Relaxed crystal structures

Sr2ZnO3 (C2/c), relaxed in r2SCAN:
{"group": "C2/c", "cell": {"a": 5.593, "b": 10.889, "c": 11.909, "beta": 93.98}, "sites": [["Sr", "8f", 0.2325, 0.1045, 0.4255], ["Sr", "8f", 0.231, 0.2086, 0.8482], ["Zn", "8f", 0.2214, 0.4952, 0.3384], ["O", "4e", 0, 0.6065, 0.25], ["O", "4e", 0, 0.9872, 0.25], ["O", "8f", 0.1754, 0.3208, 0.3695], ["O", "8f", 0.2224, 0.0998, 0.0282]]}

HgZn3O4 (Pmn21), relaxed in r2SCAN:
{"group": "Pmn2_1", "cell": {"a": 6.677, "b": 5.777, "c": 5.411}, "sites": [["Hg", "2a", 0, 0.1637, 0], ["Zn", "2a", 0, 0.8217, 0.4977], ["Zn", "4b", 0.2486, 0.336, 0.4956], ["O", "2a", 0, 0.157, 0.4234], ["O", "2a", 0, 0.7935, 0.861], ["O", "4b", 0.2266, 0.6501, 0.3578]]}

ZnWO4 (P2/c), relaxed in r2SCAN:
{"group": "P2/c", "cell": {"a": 4.675, "b": 5.725, "c": 4.912, "beta": 90.56}, "sites": [["Zn", "2e", 0, 0.1795, 0.25], ["W", "2f", 0.5, 0.683, 0.25], ["O", "4g", 0.2438, 0.124, 0.5969], ["O", "4g", 0.2832, 0.394, 0.0635]]}

Sr3GeO (Pnma), relaxed in r2SCAN:
{"group": "Pnma", "cell": {"a": 7.148, "b": 10.109, "c": 7.137}, "sites": [["Sr", "4c", 0.0084, 0.25, 0.0588], ["Sr", "8d", 0.2216, 0.0305, 0.7213], ["Ge", "4c", 0.4783, 0.25, -0.0051], ["O", "4a", 0, 0, 0]]}
